Relaxed structures: Pm-3m NbO(100) on Fm-3m Cu(111)

3 cells of NbO(100) on 10 of Cu(111), with [010] along [1-21]; the film is strained by +3.9% and +0.0% in the plane and −0.7% along its normal. The learned potential PET-MAD placed the film on the substrate, for up to three pairs of terminations. DFT then relaxed up to 6 Å on each side of the interface, with the rest of the substrate held and the rest of the film rigid, and the same atoms of each slab alone.

The interface (60 Cu, 27 Nb and 27 O atoms), relaxed in r2SCAN+rVV10:
114
Lattice="0 4.3716 0 -12.6197 0 0 0 0 38.4" pbc="T T F"
Cu -11.357 0.724 7.692
Cu -8.833 0.724 7.692
Cu -6.309 0.724 7.692
Cu -3.785 0.724 7.692
Cu -1.261 0.724 7.692
Cu -10.095 2.909 7.692
Cu -7.571 2.909 7.692
Cu -5.047 2.909 7.692
Cu -2.523 2.909 7.692
Cu 0.001 2.909 7.692
Cu -10.096 1.452 9.72
Cu -7.572 1.452 9.72
Cu -5.048 1.452 9.72
Cu -2.524 1.452 9.72
Cu 0 1.452 9.72
Cu -11.358 3.638 9.72
Cu -8.834 3.638 9.72
Cu -6.31 3.638 9.72
Cu -3.786 3.638 9.72
Cu -1.262 3.638 9.72
Cu -12.615 0.002 11.752
Cu -10.091 0.002 11.752
Cu -7.567 0.002 11.752
Cu -5.043 0.002 11.752
Cu -2.519 0.002 11.752
Cu -11.353 2.188 11.752
Cu -8.829 2.188 11.752
Cu -6.305 2.188 11.752
Cu -3.781 2.188 11.752
Cu -1.257 2.188 11.752
Cu -11.351 0.733 13.793
Cu -8.832 0.722 13.815
Cu -6.306 0.741 13.784
Cu -3.779 0.723 13.813
Cu -1.26 0.734 13.793
Cu -12.615 2.925 13.779
Cu -10.086 2.905 13.816
Cu -7.578 2.913 13.793
Cu -5.034 2.915 13.793
Cu -2.525 2.905 13.816
Cu -12.615 1.487 15.806
Cu -7.564 1.459 15.845
Cu -5.047 1.461 15.842
Cu -11.343 3.646 15.823
Cu -1.268 3.645 15.823
Cu -6.307 3.651 15.784
Cu -10.1 1.424 15.883
Cu -2.512 1.423 15.882
Cu -8.836 3.63 15.886
Cu -3.775 3.631 15.883
Cu -12.617 0.06 17.798
Cu -5.08 0.002 17.879
Cu -8.842 2.136 17.92
Cu -3.77 2.141 17.917
Cu -11.361 2.225 17.896
Cu -1.256 2.223 17.895
Cu -6.305 2.251 17.878
Cu -7.534 4.369 17.886
Cu -10.111 4.3 18.056
Cu -2.506 4.3 18.06
Nb -0.016 3.45 20.225
Nb -6.324 1.24 20.262
Nb -10.543 1.325 20.31
Nb -2.109 1.329 20.311
Nb -8.462 3.59 20.252
Nb -4.191 3.581 20.251
O -0.016 1.278 20.539
O -8.439 1.415 20.495
O -4.213 1.406 20.499
Nb -10.537 3.532 22.334
Nb -6.326 3.538 22.305
Nb -2.115 3.532 22.335
O -10.534 1.353 22.387
O -6.327 1.364 22.363
O -2.119 1.352 22.387
O -8.429 3.536 22.368
O -4.222 3.534 22.367
O -0.016 3.501 22.359
O -8.429 1.348 24.419
Nb -6.326 1.323 24.446
O -4.223 1.347 24.419
O -0.016 1.344 24.426
Nb -10.532 1.327 24.459
Nb -2.12 1.327 24.459
Nb -8.427 3.539 24.455
Nb -4.225 3.538 24.455
Nb -0.016 3.538 24.456
O -10.534 1.351 26.53
O -6.328 1.351 26.53
O -2.121 1.351 26.53
Nb -10.531 3.544 26.465
O -8.43 3.499 26.533
Nb -6.325 3.544 26.465
O -4.224 3.499 26.533
Nb -2.118 3.544 26.465
O -0.017 3.499 26.533
O -8.429 1.332 28.56
O -4.223 1.332 28.56
O -0.016 1.332 28.56
Nb -10.531 1.272 28.714
Nb -6.324 1.272 28.714
Nb -2.118 1.272 28.714
Nb -8.427 3.529 28.7
Nb -4.221 3.529 28.7
Nb -0.014 3.529 28.7
Nb -10.528 3.543 30.59
Nb -6.322 3.543 30.59
Nb -2.115 3.543 30.59
O -10.534 1.316 30.707
O -6.327 1.316 30.707
O -2.121 1.316 30.707
O -8.43 3.506 30.724
O -4.224 3.506 30.724
O -0.017 3.506 30.724

The strained slab of Pm-3m NbO(100) alone (27 Nb and 27 O atoms), relaxed in r2SCAN+rVV10:
54
Lattice="0 4.3716 0 -12.6197 0 0 0 0 24" pbc="T T F"
O -8.428 1.324 6.714
O -4.222 1.324 6.714
O -0.015 1.324 6.714
Nb -8.429 3.51 7.017
Nb -4.222 3.51 7.017
Nb -0.016 3.51 7.017
Nb -10.532 1.338 7.082
Nb -6.325 1.338 7.082
Nb -2.119 1.338 7.082
Nb -10.531 3.524 8.979
Nb -6.325 3.524 8.979
Nb -2.118 3.524 8.979
O -10.532 1.336 9.065
O -6.325 1.336 9.065
O -2.119 1.336 9.065
O -8.428 3.511 9.06
O -4.221 3.511 9.06
O -0.015 3.511 9.06
O -8.428 1.339 11.11
O -4.222 1.339 11.11
O -0.015 1.339 11.11
Nb -10.532 1.314 11.203
Nb -6.325 1.314 11.203
Nb -2.119 1.314 11.203
Nb -8.429 3.527 11.185
Nb -4.222 3.527 11.185
Nb -0.016 3.527 11.185
O -10.534 1.344 13.248
O -6.328 1.344 13.248
O -2.121 1.344 13.248
Nb -10.531 3.537 13.184
Nb -6.324 3.537 13.184
Nb -2.118 3.537 13.184
O -8.43 3.493 13.252
O -4.223 3.493 13.252
O -0.017 3.493 13.252
O -8.429 1.326 15.279
O -4.222 1.326 15.279
O -0.016 1.326 15.279
Nb -10.53 1.265 15.433
Nb -6.324 1.265 15.433
Nb -2.117 1.265 15.433
Nb -8.427 3.522 15.418
Nb -4.221 3.522 15.418
Nb -0.014 3.522 15.418
Nb -10.528 3.537 17.308
Nb -6.322 3.537 17.308
Nb -2.115 3.537 17.308
O -10.534 1.31 17.426
O -6.327 1.31 17.426
O -2.12 1.31 17.426
O -8.43 3.499 17.443
O -4.223 3.499 17.443
O -0.017 3.499 17.443
